Relaxed structures: Zr5C4O

In Zr5C4O, one C atom in 12 (site 1 of 2) was replaced by N or Si. All runs used one cell of 30 atoms, in which the atoms and the lattice relaxed.

Zr5C4O (C2/m), relaxed in r2SCAN:
{"group": "C2/m", "cell": {"a": 5.759, "b": 3.324, "c": 13.657, "beta": 98.08}, "sites": [["C", "4i", 0.1021, 0, 0.3064], ["C", "4i", 0.2004, 0.5, 0.1012], ["O", "2d", 0, 0.5, 0.5], ["Zr", "2a", 0, 0, 0], ["Zr", "4i", 0.1008, 0.5, 0.8022], ["Zr", "4i", 0.2024, 0, 0.6069]]}

Zr5C4O (C2/m), relaxed in PBEsol:
{"group": "C2/m", "cell": {"a": 5.714, "b": 3.298, "c": 13.518, "beta": 98.09}, "sites": [["C", "4i", 0.1019, 0, 0.3057], ["C", "4i", 0.2004, 0.5, 0.1011], ["O", "2d", 0, 0.5, 0.5], ["Zr", "2a", 0, 0, 0], ["Zr", "4i", 0.1006, 0.5, 0.8016], ["Zr", "4i", 0.2021, 0, 0.6058]]}

Zr5C4O (started in C2/m), relaxed in r2SCAN+rVV10+SOC:
{"group": "R-3m", "cell": {"a": 3.319, "c": 40.465}, "sites": [["C", "6c", 0, 0, 0.1021], ["C", "6c", 0, 0, 0.2996], ["O", "3b", 0, 0, 0.5], ["Zr", "3a", 0, 0, 0], ["Zr", "6c", 0, 0, 0.2022], ["Zr", "6c", 0, 0, 0.3993]]}

Zr5C4O (C2/m), relaxed in HSE06:
{"group": "C2/m", "cell": {"a": 5.734, "b": 3.31, "c": 13.59, "beta": 98.07}, "sites": [["C", "4i", 0.102, 0, 0.3064], ["C", "4i", 0.2004, 0.5, 0.1013], ["O", "2d", 0, 0.5, 0.5], ["Zr", "2a", 0, 0, 0], ["Zr", "4i", 0.1009, 0.5, 0.8022], ["Zr", "4i", 0.2025, 0, 0.6069]]}

Zr5C4O (C2/m), relaxed in HSE12s:
{"group": "C2/m", "cell": {"a": 5.728, "b": 3.306, "c": 13.573, "beta": 98.07}, "sites": [["C", "4i", 0.1022, 0, 0.3067], ["C", "4i", 0.2004, 0.5, 0.1014], ["O", "2d", 0, 0.5, 0.5], ["Zr", "2a", 0, 0, 0], ["Zr", "4i", 0.1008, 0.5, 0.802], ["Zr", "4i", 0.2024, 0, 0.6066]]}

N substituting for C (site 1 of 2) in Zr5C4O (C2/m), 1 in 12, relaxed in r2SCAN:
30
Lattice="-4.9769 -2.8734 0.0015 4.9771 -2.8738 -0.0008 1.6559 0.956 13.5017" pbc="T T T"
Zr 0.001 0 0.012
C -3.314 -1.914 1.382
C 0 -1.92 1.381
C 3.315 -1.914 1.38
Zr 0 -3.809 2.682
Zr -1.679 -0.969 2.683
Zr 1.678 -0.97 2.681
C -1.658 -2.874 4.116
C 1.659 -2.873 4.115
N 0 0 4.191
Zr -3.298 -1.904 5.319
Zr 0.002 -1.942 5.318
Zr 3.296 -1.901 5.317
O -0.001 -3.794 6.734
O -1.695 -0.979 6.734
O 1.691 -0.978 6.734
Zr -1.662 -2.877 8.187
Zr 1.655 -2.874 8.186
Zr -0.002 -0.001 8.164
C -3.32 -1.917 9.365
C -0.002 -1.919 9.362
C 3.314 -1.917 9.361
Zr -0.002 -3.834 10.825
Zr -1.662 -0.96 10.824
Zr 1.656 -0.958 10.824
C -1.659 -2.877 12.141
C 1.656 -2.872 12.14
C -0.006 -0.003 12.136
Zr -0.003 -1.918 13.499
Zr 3.314 -1.917 13.498

N substituting for C (site 1 of 2) in Zr5C4O (C2/m), 1 in 12, relaxed in PBEsol:
30
Lattice="-4.9369 -2.8503 0.0009 4.9367 -2.85 -0.0004 1.6438 0.9491 13.365" pbc="T T T"
Zr -1.646 -2.851 0.001
Zr 1.645 -2.85 0
Zr 0 0 0.009
C -3.288 -1.898 1.365
C 0 -1.904 1.365
C 3.288 -1.898 1.364
Zr -0.001 -3.789 2.664
Zr -1.656 -0.956 2.665
Zr 1.655 -0.956 2.664
C -1.646 -2.851 4.071
C 1.645 -2.85 4.071
N 0 0 4.116
Zr -3.28 -1.893 5.279
Zr 0.001 -1.917 5.278
Zr 3.277 -1.891 5.278
O -0.001 -3.766 6.669
O -1.677 -0.968 6.669
O 1.674 -0.968 6.669
Zr -1.647 -2.852 8.085
Zr 1.644 -2.851 8.085
Zr 0 0 8.067
C -3.293 -1.901 9.279
C -0.001 -1.901 9.276
C 3.29 -1.901 9.276
Zr -0.001 -3.802 10.707
Zr -1.648 -0.951 10.706
Zr 1.644 -0.95 10.706
C -1.645 -2.853 12.018
C 1.644 -2.848 12.018
C -0.004 -0.002 12.015

N substituting for C (site 1 of 2) in Zr5C4O (C2/m), 1 in 12, relaxed in r2SCAN+rVV10+SOC:
30
Lattice="-4.9677 -2.8681 0.0011 4.9678 -2.8683 -0.0006 1.6537 0.9547 13.4668" pbc="T T T"
Zr 0 0 0.012
C -3.309 -1.91 1.379
C 0 -1.916 1.378
C 3.308 -1.91 1.378
Zr -0.001 -3.805 2.679
Zr -1.673 -0.966 2.679
Zr 1.672 -0.966 2.678
C -1.656 -2.869 4.107
C 1.656 -2.868 4.107
N 0 0 4.173
Zr -3.294 -1.902 5.31
Zr 0.001 -1.936 5.31
Zr 3.291 -1.899 5.309
O -0.001 -3.791 6.718
O -1.688 -0.974 6.717
O 1.684 -0.973 6.717
Zr -0.001 0 8.137
Zr -1.658 -2.87 8.158
Zr 1.653 -2.869 8.158
C -3.313 -1.913 9.34
C -0.002 -1.914 9.337
C 3.31 -1.913 9.336
Zr -0.001 -3.826 10.793
Zr -1.658 -0.957 10.793
Zr 1.654 -0.956 10.793
C -1.655 -2.871 12.109
C 1.654 -2.866 12.108
C -0.005 -0.003 12.104
Zr -0.002 -1.914 13.465
Zr 3.309 -1.913 13.464

N substituting for C (site 1 of 2) in Zr5C4O (C2/m), 1 in 12, relaxed in HSE06:
30
Lattice="-4.9535 -2.8599 0.0017 4.9539 -2.8606 -0.0008 1.6477 0.9513 13.4357" pbc="T T T"
Zr 0.001 0 0.013
C -3.299 -1.905 1.375
C 0 -1.911 1.374
C 3.299 -1.905 1.373
Zr 0 -3.789 2.67
Zr -1.673 -0.966 2.671
Zr 1.672 -0.966 2.669
C -1.65 -2.861 4.092
C 1.651 -2.86 4.091
N -0.001 -0.001 4.173
Zr -3.283 -1.896 5.296
Zr 0.003 -1.933 5.294
Zr 3.281 -1.892 5.294
O -0.001 -3.757 6.703
O -1.704 -0.984 6.702
O 1.7 -0.984 6.702
Zr -1.654 -2.864 8.148
Zr 1.647 -2.861 8.147
Zr -0.001 -0.001 8.115
C -3.304 -1.908 9.32
C -0.002 -1.91 9.317
C 3.298 -1.908 9.316
Zr -0.002 -3.817 10.771
Zr -1.655 -0.955 10.77
Zr 1.648 -0.954 10.77
C -1.651 -2.864 12.082
C 1.648 -2.859 12.081
C -0.006 -0.004 12.075
Zr -0.003 -1.91 13.433
Zr 3.298 -1.909 13.432

N substituting for C (site 1 of 2) in Zr5C4O (C2/m), 1 in 12, relaxed in HSE12s:
30
Lattice="-4.9482 -2.8569 0.0016 4.9487 -2.8577 -0.0008 1.6461 0.9504 13.4172" pbc="T T T"
Zr 0.001 0 0.013
C -3.296 -1.903 1.376
C 0 -1.908 1.374
C 3.296 -1.903 1.374
Zr 0 -3.787 2.669
Zr -1.67 -0.964 2.67
Zr 1.669 -0.965 2.668
C -1.649 -2.858 4.091
C 1.65 -2.857 4.091
N -0.001 -0.001 4.17
Zr -3.28 -1.894 5.292
Zr 0.002 -1.93 5.291
Zr 3.278 -1.891 5.29
O -0.001 -3.757 6.693
O -1.699 -0.981 6.692
O 1.694 -0.98 6.692
Zr -1.652 -2.86 8.132
Zr 1.646 -2.858 8.131
Zr -0.001 -0.001 8.102
C -3.301 -1.906 9.303
C -0.002 -1.908 9.3
C 3.295 -1.906 9.299
Zr -0.002 -3.813 10.754
Zr -1.653 -0.954 10.753
Zr 1.646 -0.953 10.753
C -1.65 -2.861 12.064
C 1.646 -2.856 12.063
C -0.006 -0.003 12.057
Zr -0.003 -1.908 13.414
Zr 3.295 -1.907 13.414

Si substituting for C (site 1 of 2) in Zr5C4O (C2/m), 1 in 12, relaxed in r2SCAN:
30
Lattice="-5.0449 -2.9127 0.0003 5.0448 -2.9125 -0.0002 1.6809 0.9705 13.6684" pbc="T T T"
C -3.374 -1.948 1.322
C 0 -1.93 1.321
C 3.374 -1.947 1.321
Zr 0.001 -3.784 2.612
Zr -1.767 -1.02 2.611
Zr 1.768 -1.02 2.612
C -1.681 -2.912 4.143
C 1.682 -2.912 4.143
Si 0 0 4.191
Zr 0.002 -2.157 5.443
Zr -3.177 -1.834 5.444
Zr 3.177 -1.832 5.443
O -0.001 -3.844 6.948
O -1.716 -0.991 6.948
O 1.715 -0.992 6.948
Zr -0.002 -0.001 8.298
Zr -1.682 -2.915 8.356
Zr 1.68 -2.912 8.355
C -3.367 -1.944 9.503
C -0.001 -1.94 9.504
C 3.365 -1.943 9.504
Zr 0.001 -3.888 10.968
Zr -1.683 -0.971 10.968
Zr 1.678 -0.968 10.968
C -1.681 -2.914 12.266
C 1.68 -2.911 12.266
C -0.002 -0.001 12.261
Zr -3.363 -1.941 13.643
Zr 0 -1.944 13.609
Zr 3.361 -1.941 13.609

Si substituting for C (site 1 of 2) in Zr5C4O (C2/m), 1 in 12, relaxed in PBEsol:
30
Lattice="-5.002 -2.8879 0 5.0019 -2.8877 0 1.6673 0.9626 13.5211" pbc="T T T"
C -3.348 -1.933 1.308
C 0 -1.91 1.308
C 3.348 -1.933 1.308
Zr 0.001 -3.744 2.591
Zr -1.759 -1.016 2.59
Zr 1.76 -1.015 2.591
C -1.667 -2.888 4.092
C 1.668 -2.888 4.092
Si 0 0 4.135
Zr 0.002 -2.134 5.41
Zr -3.153 -1.82 5.412
Zr 3.154 -1.819 5.41
O -0.001 -3.834 6.867
O -1.68 -0.97 6.866
O 1.681 -0.971 6.867
Zr -1.668 -2.889 8.248
Zr 1.666 -2.887 8.248
Zr -0.002 -0.001 8.192
C -3.336 -1.926 9.41
C 0 -1.925 9.41
C 3.335 -1.925 9.41
Zr 0.001 -3.854 10.838
Zr -1.668 -0.963 10.838
Zr 1.665 -0.96 10.838
C -1.667 -2.889 12.136
C 1.667 -2.887 12.136
C -0.001 -0.001 12.132
Zr -3.333 -1.924 13.492
Zr 0 -1.927 13.46
Zr 3.334 -1.924 13.46

Si substituting for C (site 1 of 2) in Zr5C4O (C2/m), 1 in 12, relaxed in r2SCAN+rVV10+SOC:
30
Lattice="-5.0346 -2.9067 0.0003 5.0346 -2.9067 -0.0001 1.6776 0.9686 13.631" pbc="T T T"
C -3.367 -1.944 1.319
C 0 -1.926 1.319
C 3.367 -1.944 1.318
Zr 0.001 -3.775 2.609
Zr -1.765 -1.019 2.609
Zr 1.765 -1.019 2.609
C -1.678 -2.906 4.135
C 1.679 -2.906 4.134
Si 0 0 4.177
Zr 0.002 -2.147 5.438
Zr -3.175 -1.833 5.439
Zr 3.176 -1.831 5.438
O -0.001 -3.846 6.927
O -1.704 -0.984 6.927
O 1.703 -0.985 6.927
Zr -1.678 -2.909 8.325
Zr 1.677 -2.906 8.325
Zr -0.002 -0.001 8.267
C -3.359 -1.939 9.476
C -0.001 -1.937 9.477
C 3.357 -1.939 9.477
Zr 0.001 -3.88 10.934
Zr -1.679 -0.969 10.934
Zr 1.675 -0.966 10.934
C -1.678 -2.908 12.232
C 1.677 -2.906 12.232
C -0.002 -0.001 12.227
Zr -3.356 -1.937 13.605
Zr 0 -1.94 13.573
Zr 3.355 -1.937 13.572

Si substituting for C (site 1 of 2) in Zr5C4O (C2/m), 1 in 12, relaxed in HSE06:
30
Lattice="-5.0221 -2.8995 0.0005 5.0222 -2.8997 -0.0002 1.6731 0.966 13.6021" pbc="T T T"
C -3.36 -1.94 1.317
C 0.001 -1.92 1.316
C 3.359 -1.939 1.316
Zr 0.001 -3.764 2.599
Zr -1.762 -1.017 2.598
Zr 1.763 -1.017 2.598
C -1.673 -2.899 4.12
C 1.675 -2.899 4.12
Si 0 0 4.171
Zr 0.003 -2.149 5.417
Zr -3.161 -1.825 5.418
Zr 3.163 -1.822 5.417
O -0.001 -3.822 6.916
O -1.714 -0.99 6.916
O 1.712 -0.989 6.916
Zr -1.674 -2.902 8.316
Zr 1.672 -2.899 8.315
Zr -0.003 -0.001 8.254
C -3.352 -1.935 9.457
C -0.001 -1.931 9.458
C 3.349 -1.935 9.458
Zr 0.001 -3.871 10.916
Zr -1.675 -0.967 10.916
Zr 1.67 -0.964 10.916
C -1.674 -2.901 12.206
C 1.673 -2.899 12.206
C -0.003 -0.001 12.201
Zr -0.001 -1.935 13.544
Zr 3.346 -1.933 13.544
Zr -3.348 -1.933 13.577

Si substituting for C (site 1 of 2) in Zr5C4O (C2/m), 1 in 12, relaxed in HSE12s:
30
Lattice="-5.0174 -2.8968 0.0004 5.0174 -2.8969 -0.0002 1.6717 0.9651 13.5856" pbc="T T T"
C -3.356 -1.937 1.317
C 0 -1.919 1.316
C 3.356 -1.937 1.315
Zr 0.001 -3.761 2.598
Zr -1.76 -1.016 2.598
Zr 1.761 -1.016 2.598
C -1.672 -2.896 4.121
C 1.673 -2.897 4.121
Si 0 0 4.167
Zr 0.002 -2.145 5.416
Zr -3.159 -1.824 5.416
Zr 3.161 -1.822 5.415
O 0 -3.816 6.907
O -1.715 -0.99 6.907
O 1.713 -0.989 6.907
Zr -0.002 -0.001 8.239
Zr -1.673 -2.899 8.301
Zr 1.671 -2.896 8.301
C -3.349 -1.933 9.442
C -0.001 -1.929 9.443
C 3.347 -1.933 9.442
Zr 0.001 -3.868 10.9
Zr -1.674 -0.966 10.899
Zr 1.669 -0.962 10.9
C -1.672 -2.898 12.19
C 1.671 -2.896 12.19
C -0.002 -0.001 12.185
Zr 0 -1.933 13.528
Zr 3.343 -1.931 13.528
Zr -3.344 -1.931 13.561
